Relaxed point defects in HfSn3O8 (P2/c)

Each is one defect in a periodic cell, named by the atoms that it adds and removes. Nearby atoms may have rearranged, and its site needn't be the most stable one. Unless it was free, the lattice is the bulk crystal's, which may come from another functional.

O in place of one Hf atom (Hf7O65Sn24, charge -1, atomic moments summing to 0.9 μB), loosely relaxed in r2SCAN:
96
Lattice="-9.5598 -5.7403 -0.0621 9.5598 -5.7403 0.0621 0.0316 -5.7403 10.4752" pbc="T T T"
O -1.229 -8.923 0.174
O -5.839 -6.376 0.381
O -1.122 -6.279 0.422
O 3.706 -6.345 0.431
O -1.344 -3.528 0.407
O 3.514 -3.518 0.437
O 3.427 -9.257 0.524
O 8.339 -6.409 0.458
Sn -2.403 -7.635 1.242
Sn -7.113 -7.692 1.271
Sn 7.139 -7.673 1.327
Sn 2.414 -7.613 1.281
Sn -4.782 -4.807 1.272
Sn 4.805 -4.799 1.333
Hf 0.013 -4.731 1.282
O -0.028 -10.118 1.965
O -3.422 -9.274 2.134
O -3.686 -6.359 2.185
O 1.072 -6.426 2.179
O 5.852 -6.382 2.248
O -3.519 -3.494 2.181
O -8.301 -6.502 2.274
O 1.364 -3.56 2.254
O 0.943 -9.254 2.455
O -0.832 -10.646 3.007
O -5.97 -8.066 3.005
O 3.381 -8.053 3.041
O -1.38 -7.907 3.03
O 3.681 -5.177 3.043
O -1.048 -5.103 3.026
O 3.68 -10.87 3.075
O 8.242 -7.965 3.069
Hf 0.132 -12.531 3.861
Sn -2.431 -9.464 3.917
Sn -4.782 -6.696 3.913
Hf 0.013 -6.718 3.93
Sn 4.749 -6.732 3.94
Sn -2.383 -3.838 3.878
Sn 2.441 -3.852 3.976
Sn 2.422 -9.631 4.061
O -3.659 -10.865 4.74
O -8.215 -8.031 4.815
O -3.508 -7.972 4.85
O 6.042 -8.013 4.823
O -3.686 -5.127 4.786
O 1.111 -5.141 4.817
O 1.126 -10.919 4.874
O 1.325 -8.012 4.855
O -1.093 -12.087 5.57
O -6.029 -9.233 5.626
O -1.288 -9.245 5.608
O -1.085 -6.364 5.625
O 3.677 -12.085 5.694
O 8.255 -9.258 5.662
O 3.538 -9.21 5.708
O 3.692 -6.36 5.661
Sn -2.38 -13.395 6.45
Sn -4.737 -10.532 6.493
Sn 2.414 -13.405 6.614
Hf -0.01 -10.563 6.577
Sn 4.808 -10.528 6.592
Sn -2.336 -7.654 6.562
Sn 2.383 -7.648 6.605
Hf 0.028 -4.795 6.577
O -3.663 -12.103 7.368
O 1.344 -9.293 7.443
O -8.221 -9.241 7.398
O -3.461 -9.236 7.394
O -3.659 -6.352 7.408
O 1.06 -6.385 7.408
O 1.06 -12.151 7.469
O 6.076 -9.218 7.462
O -1.306 -13.715 8.153
O -5.824 -10.863 8.207
O 3.53 -13.757 8.317
O -1.084 -10.895 8.286
O 3.699 -10.884 8.301
O 8.473 -10.849 8.315
O -1.273 -7.998 8.263
O 3.491 -7.991 8.308
Sn -4.762 -12.425 9.102
Sn -7.136 -9.599 9.145
Sn -2.365 -9.551 9.128
Hf -0.047 -12.555 9.221
Sn 4.819 -12.44 9.183
Sn 2.399 -9.583 9.197
Sn 7.185 -9.556 9.185
Hf 0.03 -6.582 9.376
O -8.317 -10.935 9.9
O -3.519 -13.725 10.01
O -3.664 -10.861 10.017
O -3.539 -8.044 10.037
O 1.387 -13.708 10.073
O 1.113 -10.905 10.057
O 5.901 -10.863 10.078
O 1.316 -8.063 10.136

O in place of one Hf atom (Hf7O65Sn24, charge -3, atomic moments summing to 0.9 μB), loosely relaxed in r2SCAN:
96
Lattice="-9.5598 -5.7403 -0.0621 9.5598 -5.7403 0.0621 0.0316 -5.7403 10.4752" pbc="T T T"
O -1.174 -8.817 0.06
O -5.817 -6.381 0.364
O 3.695 -6.384 0.45
O 8.317 -6.43 0.415
O -1.343 -3.507 0.379
O 3.515 -3.548 0.414
O 3.479 -9.26 0.493
O -1.128 -6.244 0.453
Sn -7.063 -7.709 1.247
Sn -2.378 -7.671 1.213
Sn 7.131 -7.685 1.324
Sn -4.761 -4.81 1.259
Sn 4.799 -4.829 1.323
Hf 0.02 -4.697 1.299
Sn 2.393 -7.685 1.375
O -3.443 -9.269 2.108
O -0.674 -10.746 2.174
O -3.673 -6.374 2.168
O 5.877 -6.369 2.245
O 1.145 -6.255 2.156
O -3.472 -3.521 2.171
O 1.383 -3.513 2.234
O -8.149 -6.487 2.278
O 1.191 -8.845 2.521
O -5.928 -8.071 3.002
O 8.307 -8.005 3.021
O -1.405 -7.94 3.032
O -1.029 -5.135 3.025
O 3.718 -10.825 3.068
O 3.579 -7.981 3.082
O 3.717 -5.125 3.064
O -1.381 -10.969 3.316
Hf 0.146 -12.424 3.76
Hf 0.119 -6.844 3.809
Sn -4.799 -6.65 3.896
Sn -2.335 -3.85 3.873
Sn 2.397 -9.532 3.96
Sn -2.535 -9.398 3.951
Sn 4.797 -6.677 3.98
Sn 2.428 -3.822 3.966
O -3.708 -10.822 4.805
O 1.067 -10.832 4.8
O -8.234 -7.986 4.778
O 6.11 -7.984 4.806
O 1.138 -5.154 4.785
O -3.672 -5.111 4.786
O -3.547 -7.914 4.882
O 1.344 -7.96 4.955
O -1.026 -12.142 5.634
O -6.056 -9.218 5.633
O -1.326 -9.249 5.63
O -1.03 -6.407 5.569
O 3.659 -12.078 5.688
O 8.263 -9.296 5.669
O 3.523 -9.225 5.685
O 3.708 -6.356 5.709
Sn -2.365 -13.403 6.443
Sn -4.77 -10.507 6.535
Hf 0.045 -4.849 6.515
Sn 2.373 -13.401 6.601
Hf -0.023 -10.593 6.563
Sn 4.795 -10.525 6.58
Sn 2.412 -7.663 6.632
Sn -2.306 -7.623 6.562
O -3.66 -12.098 7.368
O -8.232 -9.262 7.386
O 1.345 -9.31 7.447
O -3.47 -9.212 7.402
O 1.083 -6.393 7.433
O -3.664 -6.349 7.405
O 1.067 -12.147 7.498
O 6.074 -9.222 7.452
O -1.302 -13.712 8.112
O -5.836 -10.862 8.237
O 3.535 -13.764 8.284
O -1.095 -10.907 8.285
O 3.697 -10.892 8.298
O 8.478 -10.866 8.28
O -1.261 -7.99 8.262
O 3.506 -8.014 8.322
Sn -4.747 -12.431 9.094
Sn -2.353 -9.551 9.115
Sn 4.801 -12.451 9.187
Sn -7.15 -9.571 9.158
Sn 2.375 -9.613 9.192
Sn 7.215 -9.551 9.174
Hf -0.079 -12.606 9.276
Hf 0.054 -6.57 9.355
O -8.319 -10.925 9.904
O -3.538 -13.738 9.998
O -3.646 -10.865 10.003
O 1.076 -10.894 10.05
O -3.536 -8.044 10.026
O 1.438 -13.668 10.061
O 5.904 -10.865 10.063
O 1.333 -8.051 10.123

O in place of one Hf atom (Hf7O65Sn24, charge -5, atomic moments summing to 0.9 μB), loosely relaxed in r2SCAN:
96
Lattice="-9.5598 -5.7403 -0.0621 9.5598 -5.7403 0.0621 0.0316 -5.7403 10.4752" pbc="T T T"
O -1.285 -9.054 0.209
O -5.83 -6.342 0.347
O -1.354 -3.512 0.345
O 8.333 -6.43 0.359
O -1.113 -6.289 0.412
O 3.633 -6.324 0.396
O 3.5 -3.483 0.409
O 3.477 -9.23 0.452
Sn -2.378 -7.711 1.207
Sn -7.137 -7.622 1.238
Sn -4.751 -4.777 1.236
Sn 2.403 -7.66 1.344
Sn 7.163 -7.636 1.334
Sn 4.777 -4.784 1.313
Hf -0.026 -4.693 1.307
O -3.487 -9.254 2.149
O 5.724 -6.453 2.145
O -3.652 -6.363 2.112
O 1.14 -6.243 2.126
O -8.321 -6.388 2.179
O -3.462 -3.512 2.158
O 1.376 -3.507 2.166
O 1.222 -8.813 2.488
O -1.187 -2.385 2.904
O -1.706 -11.365 2.996
O 3.751 -10.851 3.041
O -5.998 -8.008 2.96
O -1.385 -7.944 2.998
O -1.04 -5.181 3.019
O 3.693 -5.112 3.047
O 3.553 -7.985 3.096
Hf 0.024 -12.277 3.74
Hf 0.138 -6.892 3.772
Sn -2.279 -9.618 3.875
Sn 2.369 -9.614 3.934
Sn -4.713 -6.715 3.851
Sn -2.322 -3.851 3.857
Sn 2.396 -3.803 3.919
Sn 4.798 -6.678 3.965
O -0.228 -10.293 4.066
O -8.287 -8.029 4.721
O 1.15 -5.198 4.734
O -3.709 -10.833 4.786
O -3.46 -8.011 4.762
O 6.145 -7.973 4.792
O -3.63 -5.132 4.762
O 1.292 -8.077 4.976
O 1.569 -11.135 5.062
O -1.013 -6.427 5.532
O -6.074 -9.217 5.581
O 3.574 -9.205 5.646
O -0.996 -12.19 5.675
O 3.858 -12.193 5.705
O 8.255 -9.309 5.676
O 3.701 -6.36 5.688
O -1.46 -9.257 5.805
Hf 0.037 -10.531 6.358
Sn -2.356 -13.413 6.47
Sn 2.35 -13.338 6.487
Sn -4.765 -10.477 6.488
Sn 4.808 -10.528 6.544
Sn -2.371 -7.603 6.498
Hf 0.066 -4.853 6.462
Sn 2.427 -7.683 6.6
O -3.656 -12.08 7.349
O -8.234 -9.235 7.307
O 1.355 -9.293 7.44
O 6.082 -9.218 7.443
O -3.562 -9.147 7.433
O 1.099 -6.395 7.385
O -3.63 -6.299 7.418
O 1.092 -12.11 7.477
O -1.311 -13.68 8.186
O 3.494 -13.706 8.235
O -5.834 -10.833 8.197
O -1.04 -10.823 8.207
O 8.497 -10.825 8.233
O -1.302 -7.9 8.238
O 3.701 -10.858 8.267
O 3.521 -7.986 8.303
Sn -4.744 -12.389 9.082
Sn -7.162 -9.512 9.089
Sn -2.339 -9.502 9.061
Hf -0.024 -12.452 9.175
Sn 4.789 -12.44 9.169
Sn 2.393 -9.57 9.184
Sn 7.213 -9.561 9.179
Hf 0.036 -6.544 9.3
O -8.312 -10.888 9.822
O -3.536 -13.713 9.972
O 1.391 -13.639 10.033
O -3.64 -10.828 9.97
O 1.076 -10.828 10.049
O 5.864 -10.849 10.046
O -3.539 -8.018 10.024
O 1.331 -7.996 10.072

O in place of one Sn atom (Hf8O65Sn23, charge +2, atomic moments summing to 1.6 μB), loosely relaxed in r2SCAN:
96
Lattice="-9.5598 -5.7403 -0.0621 9.5598 -5.7403 0.0621 0.0316 -5.7403 10.4752" pbc="T T T"
O -1.338 -9.269 0.376
O -5.857 -6.396 0.391
O -1.39 -3.462 0.352
O 3.491 -3.503 0.44
O 8.44 -6.376 0.45
O -1.016 -6.333 0.462
O 3.424 -9.3 0.555
O 3.211 -6.273 0.575
O 2.29 -7.034 1.23
Hf -0.018 -4.601 1.208
Hf 0.025 -10.512 1.286
Sn -7.153 -7.667 1.287
Sn -2.347 -7.645 1.267
Sn 7.103 -7.621 1.333
Sn -4.763 -4.838 1.303
Sn 4.791 -4.662 1.441
O 1.424 -6.295 1.978
O 1.454 -9.38 2.145
O -8.496 -6.416 2.129
O -3.442 -9.176 2.219
O -3.614 -6.349 2.195
O 5.811 -6.322 2.202
O -3.546 -3.46 2.209
O 1.332 -3.506 2.251
O -1.065 -10.873 3.018
O -6.016 -8.03 2.992
O -1.19 -8.001 2.965
O 8.248 -8.009 3.023
O -5.835 -5.187 3.02
O -0.964 -5.128 2.967
O 3.686 -8.068 3.138
O 3.701 -5.132 3.111
Hf 0.013 -12.485 3.923
Sn -2.321 -9.556 3.905
Sn 2.425 -9.624 3.915
Sn -4.739 -6.727 3.908
Sn -2.36 -3.843 3.881
Hf 0.009 -6.704 3.97
Sn 4.877 -6.641 4.015
Sn 2.423 -3.805 3.993
O 1.453 -7.936 4.707
O 1.087 -10.866 4.804
O -3.626 -10.835 4.822
O -8.224 -7.985 4.813
O -3.427 -7.995 4.781
O -3.628 -5.15 4.789
O 1.11 -5.125 4.81
O 6.113 -7.999 4.86
O -1.069 -12.119 5.649
O -1.244 -9.208 5.625
O -1.033 -6.4 5.616
O 3.73 -12.124 5.704
O 3.496 -9.269 5.674
O 8.281 -9.269 5.68
O -6.037 -9.22 5.653
O 3.722 -6.345 5.693
Sn -2.376 -13.418 6.519
Sn -4.767 -10.533 6.542
Hf 0.023 -10.528 6.539
Sn -2.376 -7.664 6.509
Sn 2.438 -7.674 6.545
Sn 2.425 -13.401 6.614
Sn 4.805 -10.526 6.551
Hf 0.047 -4.75 6.574
O -3.652 -12.096 7.422
O 1.098 -12.109 7.446
O -8.204 -9.254 7.445
O -3.518 -9.194 7.404
O 1.326 -9.231 7.438
O 1.089 -6.403 7.41
O -3.626 -6.329 7.404
O 6.066 -9.239 7.491
O -1.311 -13.734 8.256
O -5.836 -10.874 8.274
O 3.702 -10.903 8.308
O 8.488 -10.867 8.325
O -1.099 -10.834 8.251
O -1.344 -7.978 8.263
O 3.51 -7.998 8.295
O 3.487 -13.729 8.385
Sn -4.749 -12.463 9.136
Hf -0.033 -12.424 9.138
Sn 4.828 -12.445 9.129
Sn -2.442 -9.567 9.1
Sn -7.112 -9.606 9.203
Sn 2.432 -9.558 9.167
Sn 7.153 -9.598 9.203
Hf 0.023 -6.749 9.16
O 1.162 -13.863 9.972
O -8.447 -10.921 9.977
O -3.646 -10.892 10.048
O 1.099 -10.852 10.013
O -3.47 -13.761 10.055
O 1.292 -8.058 10.122
O -3.593 -8.021 10.071
O 5.781 -10.914 10.156

O in place of one Sn atom (Hf8O65Sn23, charge -2), loosely relaxed in r2SCAN:
96
Lattice="-9.5598 -5.7403 -0.0621 9.5598 -5.7403 0.0621 0.0316 -5.7403 10.4752" pbc="T T T"
O -1.3 -3.441 0.325
O -1.398 -9.265 0.404
O 3.606 -9.217 0.354
O -5.864 -6.349 0.382
O -1.064 -6.35 0.446
O 8.443 -6.353 0.477
O 3.346 -6.134 0.533
O 3.507 -3.448 0.458
Hf 0.01 -4.682 1.224
Hf 0.065 -10.394 1.311
Sn -7.146 -7.616 1.283
Sn -2.413 -7.632 1.264
Sn -4.812 -4.715 1.283
Sn 7.156 -7.634 1.35
O 2.481 -6.953 1.423
Sn 4.747 -4.75 1.42
O -8.48 -6.349 2.118
O 1.331 -6.206 2.072
O -3.378 -3.544 2.144
O -3.508 -9.199 2.197
O 5.831 -6.362 2.217
O -3.672 -6.329 2.165
O 1.323 -3.461 2.217
O 1.171 -9.245 2.384
O -1.113 -10.879 3.006
O -6.039 -8.008 2.988
O -1.31 -7.962 2.994
O -5.898 -5.204 2.978
O -0.965 -5.136 2.99
O 8.289 -7.994 3.061
O 3.723 -5.107 3.148
O 3.773 -8.221 3.21
Hf 0.113 -6.772 3.843
Hf 0.027 -12.41 3.91
Sn -2.386 -9.578 3.889
Sn 2.448 -9.517 3.898
Sn -4.763 -6.696 3.876
Sn -2.336 -3.851 3.887
Sn 4.78 -6.758 3.979
Sn 2.406 -3.811 3.956
O -3.655 -10.9 4.796
O 1.11 -10.844 4.825
O -8.228 -7.974 4.763
O -3.477 -8 4.78
O -3.644 -5.148 4.788
O 1.117 -5.137 4.788
O 1.369 -7.955 4.874
O 6.148 -8.013 4.867
O -1.052 -12.129 5.647
O -1.296 -9.262 5.618
O -6.022 -9.223 5.596
O -1.007 -6.436 5.56
O 3.72 -12.137 5.686
O 8.288 -9.297 5.699
O 3.701 -6.376 5.716
O 3.477 -9.301 5.758
Sn -2.37 -13.421 6.516
Sn -4.772 -10.546 6.506
Sn -2.371 -7.657 6.486
Hf 0.058 -4.825 6.543
Sn 2.41 -13.435 6.578
Sn 4.794 -10.571 6.582
Hf 0.032 -10.524 6.554
Sn 2.44 -7.696 6.608
O -8.159 -9.337 7.324
O -3.663 -12.11 7.405
O 1.096 -12.138 7.424
O -3.499 -9.219 7.389
O -3.664 -6.374 7.434
O 1.328 -9.253 7.499
O 6.068 -9.266 7.48
O 1.086 -6.425 7.455
O -1.337 -13.743 8.245
O -5.859 -10.871 8.232
O -1.098 -10.851 8.231
O -1.308 -7.978 8.226
O 3.5 -13.727 8.301
O 3.693 -10.905 8.333
O 8.483 -10.872 8.326
O 3.528 -8 8.335
Sn -4.75 -12.405 9.141
Sn -2.398 -9.566 9.101
Hf 0.037 -12.517 9.182
Sn 4.751 -12.476 9.226
Sn 2.442 -9.566 9.22
Sn 7.148 -9.596 9.203
Sn -7.127 -9.543 9.225
Hf 0.009 -6.728 9.21
O 1.101 -13.922 9.865
O -3.493 -13.745 10.029
O -8.437 -10.926 10.012
O -3.606 -10.892 10.043
O 1.073 -10.833 10
O -3.483 -7.973 10.037
O 5.795 -10.901 10.133
O 1.327 -8.01 10.111

O in place of one Sn atom (Hf8O65Sn23, charge -4), loosely relaxed in r2SCAN:
96
Lattice="-9.5598 -5.7403 -0.0621 9.5598 -5.7403 0.0621 0.0316 -5.7403 10.4752" pbc="T T T"
O 3.803 -6.315 0.337
O 3.614 -9.274 0.375
O -1.33 -9.235 0.411
O -5.847 -6.399 0.404
O -1.103 -6.388 0.448
O -1.252 -3.524 0.399
O 3.503 -3.498 0.449
O 8.495 -6.406 0.479
O 1.574 -6.151 1.199
Hf 0.062 -10.458 1.294
Sn -7.137 -7.69 1.287
Sn -2.426 -7.68 1.28
Sn 7.192 -7.69 1.344
Sn 4.773 -4.886 1.298
Sn -4.799 -4.751 1.289
Hf 0.058 -4.867 1.351
O -8.468 -6.417 2.117
O -3.531 -9.265 2.154
O -3.684 -6.362 2.175
O -3.427 -3.528 2.172
O 1.204 -9.363 2.327
O 5.948 -6.365 2.266
O 1.314 -3.509 2.267
O 1.033 -6.51 2.462
O -1.098 -10.892 3.017
O -6.051 -8.011 3.014
O -1.383 -7.989 3.041
O 3.684 -10.911 3.068
O 3.655 -8.1 3.14
O 8.283 -7.989 3.095
O -1.102 -5.124 3.097
O 3.728 -5.12 3.09
Hf 0.052 -12.426 3.911
Sn -2.42 -9.611 3.868
Sn 2.43 -9.467 3.868
Sn -4.776 -6.694 3.891
Sn 4.768 -6.739 3.939
Sn -2.378 -3.807 3.919
Hf -0.052 -6.753 4.011
Sn 2.424 -3.855 3.971
O -3.663 -10.907 4.812
O 1.124 -10.847 4.815
O -8.211 -7.987 4.781
O -3.507 -8.018 4.794
O -3.662 -5.135 4.795
O 1.294 -7.995 4.92
O 6.113 -7.99 4.883
O 1.087 -5.122 4.854
O -1.05 -12.112 5.629
O -1.303 -9.254 5.595
O -6.006 -9.234 5.594
O 3.718 -12.121 5.687
O 3.504 -9.256 5.702
O 8.291 -9.248 5.715
O -1.109 -6.374 5.717
O 3.689 -6.353 5.695
Sn -2.357 -13.384 6.518
Sn -4.769 -10.548 6.522
Hf 0.052 -10.506 6.534
Sn -2.402 -7.707 6.522
Sn 2.434 -13.426 6.591
Sn 4.805 -10.534 6.57
Sn 2.44 -7.682 6.587
Hf 0.054 -4.764 6.585
O -8.128 -9.325 7.331
O -3.677 -12.116 7.405
O 1.107 -12.123 7.402
O -3.472 -9.259 7.421
O -3.648 -6.369 7.403
O 1.107 -6.401 7.442
O 1.349 -9.238 7.46
O 6.109 -9.24 7.454
O -1.288 -13.707 8.231
O -5.856 -10.884 8.237
O -1.135 -10.89 8.164
O -1.257 -8.008 8.224
O 3.576 -13.749 8.253
O 3.722 -10.864 8.263
O 3.552 -7.999 8.305
O 8.536 -10.853 8.359
Hf 0.086 -12.456 9.212
Sn 4.841 -12.462 9.205
Sn -4.749 -12.412 9.15
Sn -2.322 -9.597 9.15
Sn 2.463 -9.574 9.194
Sn -7.08 -9.514 9.229
Sn 7.221 -9.54 9.185
Hf 0.049 -6.731 9.193
O 1.164 -13.877 9.797
O 0.936 -10.667 9.831
O -3.468 -13.729 10.016
O -8.418 -10.905 9.993
O -3.599 -10.908 10.046
O -3.379 -8.016 10.005
O 6.009 -10.854 10.056
O 1.393 -7.962 10.076

O in place of one Sn atom (Hf8O65Sn23, charge +3, atomic moments summing to 2.4 μB), loosely relaxed in r2SCAN:
96
Lattice="-9.5598 -5.7403 -0.0621 9.5598 -5.7403 0.0621 0.0316 -5.7403 10.4752" pbc="T T T"
O -1.353 -9.259 0.346
O -5.857 -6.371 0.392
O 8.43 -6.386 0.444
O -1.4 -3.46 0.354
O 3.492 -3.497 0.443
O 3.496 -9.265 0.501
O -1.026 -6.325 0.46
O 3.213 -6.271 0.601
Hf -0.089 -10.56 1.235
Hf -0.023 -4.591 1.208
Sn -7.131 -7.656 1.285
Sn -2.349 -7.639 1.265
Sn 7.086 -7.638 1.337
O 2.297 -7.019 1.261
Sn -4.726 -4.866 1.317
Sn 4.793 -4.657 1.441
O 1.418 -6.285 1.995
O 1.613 -9.64 2.079
O -8.444 -6.32 2.127
O -3.428 -9.178 2.212
O -3.599 -6.356 2.214
O 5.809 -6.323 2.198
O -3.552 -3.462 2.22
O 1.318 -3.461 2.253
O -1.147 -8.027 2.935
O -1.077 -10.877 3.009
O -6.01 -8.023 2.993
O 8.257 -7.993 3.015
O -5.815 -5.191 3.026
O -0.965 -5.128 2.971
O 3.693 -8.11 3.137
O 3.699 -5.127 3.109
Hf 0 -12.474 3.94
Sn -2.32 -9.556 3.906
Sn -4.732 -6.735 3.922
Sn -2.357 -3.841 3.883
Sn 2.483 -9.652 3.996
Hf 0.005 -6.701 3.977
Sn 4.866 -6.645 4.008
Sn 2.422 -3.796 3.99
O 1.469 -7.954 4.681
O 1.089 -10.858 4.813
O -3.628 -10.837 4.813
O -8.225 -7.969 4.802
O -3.416 -7.996 4.779
O -3.627 -5.147 4.797
O 1.108 -5.122 4.804
O 6.116 -7.994 4.852
O -1.065 -12.109 5.641
O -1.243 -9.207 5.625
O -1.039 -6.398 5.617
O 3.727 -12.11 5.704
O 3.517 -9.257 5.722
O -6.038 -9.205 5.65
O 8.281 -9.247 5.673
O 3.716 -6.34 5.687
Sn -2.386 -13.401 6.515
Sn -4.767 -10.525 6.529
Sn -2.377 -7.667 6.51
Sn 2.417 -13.389 6.605
Hf 0.024 -10.512 6.551
Sn 4.821 -10.539 6.569
Sn 2.441 -7.657 6.553
Hf 0.03 -4.744 6.564
O -3.657 -12.083 7.422
O -8.219 -9.247 7.418
O -3.524 -9.19 7.409
O 1.322 -9.211 7.445
O 1.089 -6.392 7.403
O -3.628 -6.339 7.417
O 1.096 -12.103 7.454
O 6.058 -9.224 7.481
O -1.315 -13.735 8.248
O -5.843 -10.864 8.265
O 3.701 -10.901 8.317
O 8.478 -10.872 8.324
O -1.098 -10.845 8.259
O -1.349 -7.989 8.263
O 3.501 -7.986 8.304
O 3.448 -13.716 8.403
Sn -4.751 -12.456 9.133
Hf -0.04 -12.43 9.143
Sn 4.817 -12.448 9.136
Sn -2.444 -9.572 9.103
Hf 0.029 -6.769 9.128
Sn -7.154 -9.612 9.161
Sn 2.431 -9.554 9.172
Sn 7.128 -9.594 9.181
O -8.47 -10.921 9.965
O -3.647 -10.893 10.049
O 1.098 -10.853 10.017
O 1.121 -13.914 10.062
O -3.477 -13.755 10.054
O -3.617 -8.034 10.079
O 1.293 -8.047 10.133
O 5.782 -10.917 10.156

O in place of one Sn atom (Hf8O65Sn23, charge +1, atomic moments summing to 0.8 μB), loosely relaxed in r2SCAN:
96
Lattice="-9.5598 -5.7403 -0.0621 9.5598 -5.7403 0.0621 0.0316 -5.7403 10.4752" pbc="T T T"
O -1.357 -3.447 0.337
O -1.372 -9.279 0.385
O -5.859 -6.376 0.402
O 3.496 -3.49 0.442
O 3.523 -9.26 0.475
O 8.438 -6.366 0.459
O -1.017 -6.347 0.476
O 3.29 -6.261 0.629
Hf -0.022 -4.623 1.196
Hf 0.048 -10.465 1.284
Sn -7.156 -7.656 1.285
Sn -2.361 -7.653 1.264
Sn 7.119 -7.622 1.336
Sn -4.741 -4.836 1.318
O 2.409 -7.014 1.386
Sn 4.781 -4.686 1.431
O 1.482 -6.263 2.039
O -8.488 -6.394 2.124
O 1.392 -9.34 2.199
O -3.464 -9.185 2.217
O -3.623 -6.362 2.197
O 5.819 -6.331 2.213
O -3.463 -3.505 2.174
O 1.328 -3.503 2.236
O -1.074 -10.865 3.01
O -6.028 -8.015 2.989
O -1.222 -7.995 2.974
O 8.256 -7.998 3.034
O -0.957 -5.132 2.972
O 3.72 -10.908 3.078
O 3.734 -8.133 3.128
O 3.713 -5.117 3.127
Hf 0.01 -12.455 3.913
Sn -2.34 -9.565 3.904
Sn 2.397 -9.599 3.911
Sn -4.746 -6.723 3.904
Sn -2.345 -3.845 3.877
Hf 0.008 -6.723 3.966
Sn 4.852 -6.651 4.016
Sn 2.411 -3.802 3.982
O 1.087 -10.866 4.822
O -3.639 -10.848 4.828
O -8.227 -7.974 4.782
O -3.444 -8 4.782
O 1.392 -7.958 4.771
O -3.632 -5.146 4.781
O 1.106 -5.13 4.798
O 6.106 -8.004 4.853
O -1.076 -12.122 5.644
O -6.025 -9.206 5.621
O -1.266 -9.229 5.629
O -1.049 -6.407 5.604
O 3.724 -12.113 5.69
O 3.506 -9.251 5.656
O 8.27 -9.269 5.681
O 3.701 -6.346 5.699
Sn -2.384 -13.408 6.523
Sn -4.788 -10.525 6.543
Sn 4.801 -10.53 6.547
Sn -2.383 -7.674 6.505
Sn 2.42 -13.401 6.586
Hf 0.012 -10.54 6.566
Sn 2.423 -7.679 6.559
Hf 0.035 -4.769 6.563
O -8.186 -9.286 7.344
O -3.677 -12.091 7.419
O 1.101 -12.124 7.438
O -3.518 -9.203 7.41
O 1.334 -9.243 7.449
O 1.075 -6.409 7.42
O -3.638 -6.339 7.4
O 6.055 -9.24 7.482
O -1.323 -13.746 8.243
O 3.502 -13.732 8.34
O -1.096 -10.852 8.259
O 3.698 -10.899 8.307
O 8.48 -10.87 8.327
O -5.865 -10.849 8.279
O -1.344 -7.981 8.254
O 3.509 -7.995 8.298
Sn 4.813 -12.452 9.135
Sn -4.766 -12.44 9.139
Sn -2.42 -9.582 9.1
Hf 0.041 -12.516 9.181
Sn -7.188 -9.551 9.171
Sn 2.43 -9.56 9.179
Sn 7.147 -9.59 9.195
Hf 0.01 -6.747 9.175
O 1.172 -13.869 9.939
O -3.482 -13.749 10.045
O -8.438 -10.937 9.985
O -3.647 -10.888 10.048
O 1.102 -10.846 10.02
O 5.778 -10.915 10.145
O -3.585 -8.024 10.068
O 1.308 -8.04 10.114

O in place of one Sn atom (Hf8O65Sn23, charge -1, atomic moments summing to 0.9 μB), loosely relaxed in r2SCAN:
96
Lattice="-9.5598 -5.7403 -0.0621 9.5598 -5.7403 0.0621 0.0316 -5.7403 10.4752" pbc="T T T"
O -1.312 -3.448 0.331
O -1.394 -9.266 0.4
O 3.599 -9.233 0.377
O -5.856 -6.373 0.383
O -1.027 -6.356 0.466
O 8.438 -6.361 0.47
O 3.496 -3.489 0.457
O 3.303 -6.236 0.618
Hf -0.004 -4.655 1.208
Hf 0.058 -10.415 1.308
Sn -7.149 -7.632 1.279
Sn -2.402 -7.628 1.262
Sn -4.799 -4.735 1.269
Sn 7.145 -7.63 1.351
O 2.428 -7.03 1.416
Sn 4.765 -4.723 1.433
O -8.481 -6.366 2.117
O 1.408 -6.254 2.073
O -3.497 -9.184 2.202
O 5.818 -6.352 2.211
O -3.66 -6.324 2.166
O -3.409 -3.521 2.157
O 1.329 -3.485 2.221
O 1.169 -9.261 2.363
O -1.121 -10.888 3.006
O -6.04 -8.001 2.987
O -1.307 -7.959 2.998
O -0.948 -5.139 2.981
O 3.689 -10.903 3.054
O 3.669 -8.102 3.149
O 8.288 -8 3.051
O 3.719 -5.099 3.139
Hf 0.026 -12.417 3.91
Sn -2.379 -9.576 3.893
Sn 2.423 -9.518 3.883
Hf 0.053 -6.768 3.917
Sn -4.76 -6.689 3.875
Sn -2.335 -3.85 3.877
Sn 4.793 -6.73 3.99
Sn 2.408 -3.802 3.969
O -3.658 -10.889 4.8
O 1.107 -10.848 4.821
O -8.23 -7.975 4.774
O -3.476 -7.997 4.779
O -3.631 -5.148 4.786
O 1.111 -5.137 4.789
O 1.356 -7.961 4.871
O 6.13 -8.015 4.856
O -1.058 -12.128 5.647
O -1.289 -9.254 5.617
O -6.023 -9.217 5.605
O -1.025 -6.421 5.584
O 3.723 -12.126 5.686
O 3.498 -9.268 5.704
O 8.283 -9.29 5.692
O 3.697 -6.364 5.71
Sn -2.374 -13.421 6.512
Sn -4.776 -10.541 6.515
Hf 0.032 -10.528 6.549
Sn -2.376 -7.67 6.489
Sn 2.416 -13.425 6.584
Sn 4.793 -10.553 6.562
Sn 2.437 -7.687 6.598
Hf 0.064 -4.794 6.559
O -8.158 -9.319 7.348
O -3.662 -12.108 7.402
O 1.101 -12.133 7.427
O -3.504 -9.215 7.397
O -3.643 -6.355 7.412
O 1.082 -6.418 7.444
O 1.341 -9.258 7.48
O 6.063 -9.259 7.48
O -1.33 -13.745 8.244
O -5.856 -10.873 8.24
O -1.084 -10.851 8.24
O -1.311 -7.982 8.228
O 3.512 -13.726 8.307
O 3.702 -10.912 8.33
O 8.48 -10.87 8.327
O 3.528 -8.006 8.322
Sn -4.749 -12.415 9.134
Sn -2.397 -9.576 9.097
Hf 0.042 -12.519 9.178
Sn 4.804 -12.484 9.17
Sn 2.441 -9.567 9.202
Sn 7.148 -9.593 9.203
Sn -7.118 -9.544 9.237
Hf 0.011 -6.727 9.201
O 1.144 -13.887 9.897
O -3.492 -13.752 10.033
O -8.442 -10.923 10.005
O -3.594 -10.908 10.04
O 1.097 -10.847 10.014
O -3.483 -7.985 10.036
O 5.776 -10.914 10.142
O 1.321 -8.026 10.109
